Relaxed structures from a DFT study of anatase TiO2 with 4 Al for Ti and 2 O vacancies in 12 formula units; one quasi-random cell, stress-free

They can include metastable forms, forms that only their symmetry keeps from distorting, and reference structures, such as a clean host or a free molecule. Many lattices were held, and may come from another functional. Learned potentials proposed many of the starting structures, and made any amorphous part.

A crystal, started in the anatase structure (4 Al, 22 O and 8 Ti atoms), loosely relaxed in PBEsol with the lattice free:
34
Lattice="7.5776 -0.0078 -0.708 1.4439 5.1915 4.8827 1.4552 -5.1847 4.8705" pbc="T T T"
Ti 4.118 0.05 -0.264
O 6.568 0.085 1.132
O 3.297 -0.071 1.597
Ti 6.878 -1.771 1.702
Ti 7.117 1.751 1.888
Al 3.816 -1.76 2.08
Ti 3.37 1.758 2.2
O 5.276 1.907 2.595
O 5.477 -1.747 2.87
O 1.48 1.555 2.925
O 8.157 -1.616 2.953
O 7.307 1.593 3.764
O 3.311 -1.748 3.867
O 3.515 1.924 4.121
Ti 8.844 -5.142 4.161
Ti 5.434 1.742 4.544
Al 4.97 -1.717 4.652
Ti 1.663 1.742 4.796
Ti 1.827 -1.724 4.927
O 5.593 -3.339 5.098
O 5.499 -0.052 5.137
O 6.063 3.421 5.226
O 1.742 3.546 5.449
O 1.899 -3.524 5.46
O 2.141 0.069 5.485
O 8.563 -1.652 6.108
O 8.414 1.648 6.09
O 4.286 -1.733 6.42
Al 9.055 0.038 6.547
O 4.685 1.826 6.468
Al 4.67 0.059 6.891
O 3.158 0.108 7.944
O 5.828 -0.123 8.254
O 8.566 0.074 8.337

A crystal, started in the anatase structure (4 Al, 22 O and 8 Ti atoms), loosely relaxed in PBEsol with the lattice free:
34
Lattice="7.6587 -0.0309 -0.6373 1.4906 5.2062 4.8678 1.5343 -5.2007 4.846" pbc="T T T"
Ti 0.264 0.015 0.049
O 6.873 0.025 1.127
O 3.155 -0.09 1.67
Ti 7.034 -1.786 1.775
Ti 7.244 1.721 1.899
Al 3.848 -1.762 2.095
Ti 3.415 1.731 2.276
O 5.318 1.688 2.568
O 5.525 -1.68 2.819
O 8.28 -1.736 3.045
O 1.525 1.649 2.964
O 7.379 1.756 3.781
O 3.398 -1.658 3.923
O 3.582 1.792 4.181
Ti 5.507 1.719 4.51
Ti 5.159 -5.181 4.562
Al 5.08 -1.713 4.637
Ti 1.866 -1.706 4.946
Ti 1.648 1.739 4.851
O 5.541 -3.444 4.995
O 5.779 -0.077 5.042
O 5.858 3.536 5.106
O 2.118 -3.449 5.507
O 1.995 0.064 5.619
O 1.964 3.441 5.551
O 8.489 -1.781 6.063
O 8.321 1.693 6.09
O 4.658 -1.672 6.509
O 4.963 1.732 6.539
Al 8.575 -0.031 6.585
Al 5.362 0.005 6.898
O 7.053 -0.102 7.578
O 9.778 0.005 7.88
O 4.922 -0.035 8.754

A crystal, started in the anatase structure (4 Al, 22 O and 8 Ti atoms), loosely relaxed in PBEsol with the lattice free:
34
Lattice="7.6386 0.0635 0.4506 2.2415 5.2775 5.1028 2.1469 -5.2204 5.0743" pbc="T T T"
Ti 3.6 0.111 0.315
O 4.305 0.057 2.161
O 8.369 -0.058 2.402
Al 4.234 -1.818 2.556
Ti 4.146 1.835 2.755
Ti 7.525 -1.689 2.889
Ti 7.923 1.754 3.024
O 2.203 1.775 3.137
O 6.033 1.651 3.374
O 5.789 -1.732 3.528
O 3.012 -1.785 3.853
O 3.989 1.99 4.681
O 7.874 -1.557 4.79
O 7.829 1.735 4.915
Ti 2.43 5.247 5.091
Ti 5.885 1.746 5.316
Al 6.155 -1.648 5.409
Ti 9.735 1.887 5.464
Ti 9.546 -1.691 5.611
O 5.448 -0.04 5.796
O 5.611 -3.286 5.863
O 5.759 3.514 5.94
O 9.248 3.686 6.046
O 9.368 -3.57 6.051
O 9.628 0.162 6.161
O 6.666 -1.587 7.286
O 6.518 1.66 7.262
O 10.245 -1.729 7.472
O 10.392 1.978 7.549
Al 5.949 0.033 7.664
Al 10.299 0.115 7.884
O 4.239 -0.025 8.294
O 9.169 0.154 9.24
O 6.322 0.045 9.552

A crystal, started in the anatase structure (4 Al, 22 O and 8 Ti atoms), relaxed in PBEsol with the lattice free:
34
Lattice="7.6343 0.0258 0.4436 2.2079 5.2611 5.0934 2.1696 -5.2361 5.0792" pbc="T T T"
Ti 4.036 -0.005 0.284
Ti 7.47 0.066 0.556
O 4.618 -0.108 2.243
O 8.162 0.084 2.399
Al 3.901 -1.729 2.68
Ti 4.209 1.693 2.829
Ti 8.135 -1.829 2.919
Ti 8.006 1.842 3.071
O 2.273 1.602 3.196
O 2.182 -1.689 3.297
O 6.101 1.858 3.415
O 7.051 -1.84 4.249
O 4.272 -1.701 4.557
O 4.07 1.67 4.734
O 7.892 1.904 4.958
Ti 2.531 -1.708 5.19
Ti 5.961 1.797 5.361
Al 5.819 -1.775 5.531
Ti 9.786 1.723 5.539
O 5.647 -3.615 5.869
O 5.861 0.04 5.92
O 5.509 3.624 5.893
O 9.496 -3.295 6.108
O 9.338 -0.074 6.08
O 9.593 3.475 6.175
O 6.461 -1.796 7.276
O 6.581 1.894 7.303
O 10.434 1.602 7.517
O 10.607 -1.596 7.594
Al 6.532 0.076 7.664
Al 9.807 -0.004 7.973
O 8.107 -0.039 8.557
O 5.396 0.075 9.048
O 10.195 0.031 9.819

A crystal, started in the anatase structure (4 Al, 22 O and 8 Ti atoms), relaxed in r2SCAN+rVV10 with the lattice free:
34
Lattice="7.575 0.0256 0.4976 2.2247 5.2265 5.1299 2.1867 -5.2 5.1136" pbc="T T T"
Ti 3.972 -0.006 0.302
Ti 7.394 0.064 0.61
O 4.629 -0.112 2.254
O 8.144 0.09 2.44
Al 3.916 -1.714 2.722
Ti 4.211 1.682 2.862
Ti 8.104 -1.813 2.987
Ti 7.98 1.833 3.134
O 2.287 1.585 3.239
O 2.203 -1.667 3.329
O 6.084 1.844 3.486
O 7.033 -1.815 4.328
O 4.28 -1.679 4.587
O 4.062 1.655 4.773
O 7.854 1.902 5.024
Ti 2.533 -1.69 5.217
Ti 5.937 1.784 5.438
Al 5.798 -1.759 5.597
Ti 9.733 1.712 5.642
O 5.6 -3.586 5.932
O 5.813 0.038 6.017
O 5.466 3.6 5.979
O 9.424 -3.265 6.197
O 9.272 -0.073 6.192
O 9.52 3.45 6.297
O 6.496 -1.787 7.322
O 6.606 1.884 7.376
O 10.427 1.584 7.619
O 10.604 -1.578 7.675
Al 6.539 0.072 7.735
Al 9.796 -0.007 8.077
O 8.098 -0.044 8.647
O 5.414 0.061 9.118
O 10.171 0.022 9.91

A crystal, started in the anatase structure (4 Al, 22 O and 8 Ti atoms), relaxed in LDA with the lattice free:
34
Lattice="7.5153 0.039 0.4901 2.2139 5.2092 5.0927 2.158 -5.168 5.069" pbc="T T T"
Ti 3.946 0.002 0.307
Ti 7.339 0.079 0.614
O 4.598 -0.1 2.231
O 8.084 0.094 2.425
Al 3.883 -1.7 2.697
Ti 4.182 1.678 2.836
Ti 8.03 -1.79 2.949
Ti 7.927 1.836 3.096
O 2.268 1.562 3.21
O 2.171 -1.665 3.303
O 6.038 1.83 3.451
O 6.966 -1.804 4.285
O 4.23 -1.661 4.55
O 4.029 1.687 4.733
O 7.795 1.927 4.978
Ti 2.491 -1.675 5.175
Ti 5.887 1.799 5.385
Al 5.738 -1.735 5.556
Ti 9.649 1.729 5.594
O 5.552 -3.554 5.899
O 5.431 3.599 5.935
O 5.762 0.059 5.954
O 9.189 -0.048 6.139
O 9.349 -3.233 6.166
O 9.443 3.46 6.24
O 6.437 -1.76 7.27
O 6.559 1.886 7.304
O 10.342 1.604 7.537
O 10.526 -1.554 7.602
Al 6.488 0.088 7.667
Al 9.725 0.014 8.01
O 8.034 -0.029 8.588
O 5.368 0.087 9.049
O 10.093 0.059 9.835
